Relaxed structures: Cr6AlP

In Cr6AlP, every Al atom was replaced by Ga, In or Sn. Each began in the structure of Cr6AlP, and the atoms and the lattice relaxed within its symmetry.

Cr6AlP (Pm-3), relaxed in PBEsol (our DFT code):
{"group": "Pm-3", "cell": {"a": 4.475}, "sites": [["Al", "1a", 0, 0, 0], ["Cr", "6f", 0, 0.5, 0.2576], ["P", "1b", 0.5, 0.5, 0.5]]}

Cr6AlP (Pm-3), relaxed in MS1 (VASP):
{"group": "Pm-3", "cell": {"a": 4.476}, "sites": [["Al", "1a", 0, 0, 0], ["Cr", "6f", 0, 0.5, 0.2581], ["P", "1b", 0.5, 0.5, 0.5]]}

Cr6AlP (Pm-3), relaxed in r2SCAN+rVV10 (VASP):
{"group": "Pm-3", "cell": {"a": 4.477}, "sites": [["Al", "1a", 0, 0, 0], ["Cr", "6f", 0, 0.5, 0.2588], ["P", "1b", 0.5, 0.5, 0.5]]}

Cr6AlP (Pm-3), relaxed in HSEsol (our DFT code):
{"group": "Pm-3", "cell": {"a": 4.426}, "sites": [["Al", "1a", 0, 0, 0], ["Cr", "6f", 0, 0.5, 0.2588], ["P", "1b", 0.5, 0.5, 0.5]]}

Cr6AlP (Pm-3), relaxed in HSE06 (our DFT code):
{"group": "Pm-3", "cell": {"a": 4.458}, "sites": [["Al", "1a", 0, 0, 0], ["Cr", "6f", 0, 0.5, 0.2584], ["P", "1b", 0.5, 0.5, 0.5]]}

Cr6AlP (Pm-3), relaxed in vdW-DF-cx (SIESTA):
{"group": "Pm-3", "cell": {"a": 4.497}, "sites": [["Al", "1a", 0, 0, 0], ["Cr", "6f", 0, 0.5, 0.2567], ["P", "1b", 0.5, 0.5, 0.5]]}

Cr6GaP (Pm-3), relaxed in PBEsol (our DFT code):
{"group": "Pm-3", "cell": {"a": 4.472}, "sites": [["Cr", "6f", 0, 0.5, 0.2587], ["Ga", "1a", 0, 0, 0], ["P", "1b", 0.5, 0.5, 0.5]]}

Cr6GaP (Pm-3), relaxed in MS1 (VASP):
{"group": "Pm-3", "cell": {"a": 4.47}, "sites": [["Cr", "6f", 0, 0.5, 0.2593], ["Ga", "1a", 0, 0, 0], ["P", "1b", 0.5, 0.5, 0.5]]}

Cr6GaP (Pm-3), relaxed in r2SCAN+rVV10 (VASP):
{"group": "Pm-3", "cell": {"a": 4.474}, "sites": [["Cr", "6f", 0, 0.5, 0.2604], ["Ga", "1a", 0, 0, 0], ["P", "1b", 0.5, 0.5, 0.5]]}

Cr6GaP (Pm-3), relaxed in HSEsol (our DFT code):
{"group": "Pm-3", "cell": {"a": 4.426}, "sites": [["Cr", "6f", 0, 0.5, 0.2601], ["Ga", "1a", 0, 0, 0], ["P", "1b", 0.5, 0.5, 0.5]]}

Cr6GaP (Pm-3), relaxed in HSE06 (our DFT code):
{"group": "Pm-3", "cell": {"a": 4.46}, "sites": [["Cr", "6f", 0, 0.5, 0.26], ["Ga", "1a", 0, 0, 0], ["P", "1b", 0.5, 0.5, 0.5]]}

Cr6GaP (Pm-3), relaxed in vdW-DF-cx (SIESTA):
{"group": "Pm-3", "cell": {"a": 4.496}, "sites": [["Cr", "6f", 0, 0.5, 0.258], ["Ga", "1a", 0, 0, 0], ["P", "1b", 0.5, 0.5, 0.5]]}

Cr6InP (Pm-3), relaxed in PBEsol (our DFT code):
{"group": "Pm-3", "cell": {"a": 4.597}, "sites": [["Cr", "6f", 0, 0.5, 0.2833], ["In", "1a", 0, 0, 0], ["P", "1b", 0.5, 0.5, 0.5]]}

Cr6InP (Pm-3), relaxed in MS1 (VASP):
{"group": "Pm-3", "cell": {"a": 4.596}, "sites": [["Cr", "6f", 0, 0.5, 0.2835], ["In", "1a", 0, 0, 0], ["P", "1b", 0.5, 0.5, 0.5]]}

Cr6InP (Pm-3), relaxed in r2SCAN+rVV10 (VASP):
{"group": "Pm-3", "cell": {"a": 4.613}, "sites": [["Cr", "6f", 0, 0.5, 0.2921], ["In", "1a", 0, 0, 0], ["P", "1b", 0.5, 0.5, 0.5]]}

Cr6InP (Pm-3), relaxed in HSEsol (our DFT code):
{"group": "Pm-3", "cell": {"a": 4.569}, "sites": [["Cr", "6f", 0, 0.5, 0.2945], ["In", "1a", 0, 0, 0], ["P", "1b", 0.5, 0.5, 0.5]]}

Cr6InP (Pm-3), relaxed in HSE06 (our DFT code):
{"group": "Pm-3", "cell": {"a": 4.608}, "sites": [["Cr", "6f", 0, 0.5, 0.2953], ["In", "1a", 0, 0, 0], ["P", "1b", 0.5, 0.5, 0.5]]}

Cr6InP (Pm-3), relaxed in vdW-DF-cx (SIESTA):
{"group": "Pm-3", "cell": {"a": 4.616}, "sites": [["Cr", "6f", 0, 0.5, 0.2788], ["In", "1a", 0, 0, 0], ["P", "1b", 0.5, 0.5, 0.5]]}

Cr6SnP (Pm-3), relaxed in PBEsol (our DFT code):
{"group": "Pm-3", "cell": {"a": 4.598}, "sites": [["Cr", "6f", 0, 0.5, 0.2819], ["P", "1b", 0.5, 0.5, 0.5], ["Sn", "1a", 0, 0, 0]]}

Cr6SnP (Pm-3), relaxed in MS1 (VASP):
{"group": "Pm-3", "cell": {"a": 4.597}, "sites": [["Cr", "6f", 0, 0.5, 0.2839], ["P", "1b", 0.5, 0.5, 0.5], ["Sn", "1a", 0, 0, 0]]}

Cr6SnP (Pm-3), relaxed in r2SCAN+rVV10 (VASP):
{"group": "Pm-3", "cell": {"a": 4.615}, "sites": [["Cr", "6f", 0, 0.5, 0.2922], ["P", "1b", 0.5, 0.5, 0.5], ["Sn", "1a", 0, 0, 0]]}

Cr6SnP (Pm-3), relaxed in HSEsol (our DFT code):
{"group": "Pm-3", "cell": {"a": 4.576}, "sites": [["Cr", "6f", 0, 0.5, 0.297], ["P", "1b", 0.5, 0.5, 0.5], ["Sn", "1a", 0, 0, 0]]}

Cr6SnP (Pm-3), relaxed in HSE06 (our DFT code):
{"group": "Pm-3", "cell": {"a": 4.613}, "sites": [["Cr", "6f", 0, 0.5, 0.2975], ["P", "1b", 0.5, 0.5, 0.5], ["Sn", "1a", 0, 0, 0]]}

Cr6SnP (Pm-3), relaxed in vdW-DF-cx (SIESTA):
{"group": "Pm-3", "cell": {"a": 4.617}, "sites": [["Cr", "6f", 0, 0.5, 0.2756], ["P", "1b", 0.5, 0.5, 0.5], ["Sn", "1a", 0, 0, 0]]}

Cr6InP (Pm-3), held on the lattice of Cr6AlP, relaxed in r2SCAN (our DFT code) (doubtful):
{"group": "Pm-3", "cell": {"a": 4.493}, "sites": [["Cr", "6f", 0, 0.5, 0.2753], ["In", "1a", 0, 0, 0], ["P", "1b", 0.5, 0.5, 0.5]]}

Cr6InP (Pm-3), held on the lattice of Cr6AlP, relaxed in PBEsol (our DFT code):
{"group": "Pm-3", "cell": {"a": 4.475}, "sites": [["Cr", "6f", 0, 0.5, 0.2748], ["In", "1a", 0, 0, 0], ["P", "1b", 0.5, 0.5, 0.5]]}

Cr6InP (Pm-3), held on the lattice of Cr6AlP, relaxed in MS1 (VASP):
{"group": "Pm-3", "cell": {"a": 4.476}, "sites": [["Cr", "6f", 0, 0.5, 0.277], ["In", "1a", 0, 0, 0], ["P", "1b", 0.5, 0.5, 0.5]]}

Cr6InP (Pm-3), held on the lattice of Cr6AlP, relaxed in r2SCAN+rVV10 (VASP):
{"group": "Pm-3", "cell": {"a": 4.477}, "sites": [["Cr", "6f", 0, 0.5, 0.2825], ["In", "1a", 0, 0, 0], ["P", "1b", 0.5, 0.5, 0.5]]}

Cr6InP (Pm-3), held on the lattice of Cr6AlP, relaxed in HSEsol (our DFT code):
{"group": "Pm-3", "cell": {"a": 4.426}, "sites": [["Cr", "6f", 0, 0.5, 0.2838], ["In", "1a", 0, 0, 0], ["P", "1b", 0.5, 0.5, 0.5]]}

Cr6InP (Pm-3), held on the lattice of Cr6AlP, relaxed in HSE06 (our DFT code):
{"group": "Pm-3", "cell": {"a": 4.458}, "sites": [["Cr", "6f", 0, 0.5, 0.2826], ["In", "1a", 0, 0, 0], ["P", "1b", 0.5, 0.5, 0.5]]}

Cr6InP (Pm-3), held on the lattice of Cr6AlP, relaxed in vdW-DF-cx (SIESTA):
{"group": "Pm-3", "cell": {"a": 4.498}, "sites": [["Cr", "6f", 0, 0.5, 0.2712], ["In", "1a", 0, 0, 0], ["P", "1b", 0.5, 0.5, 0.5]]}
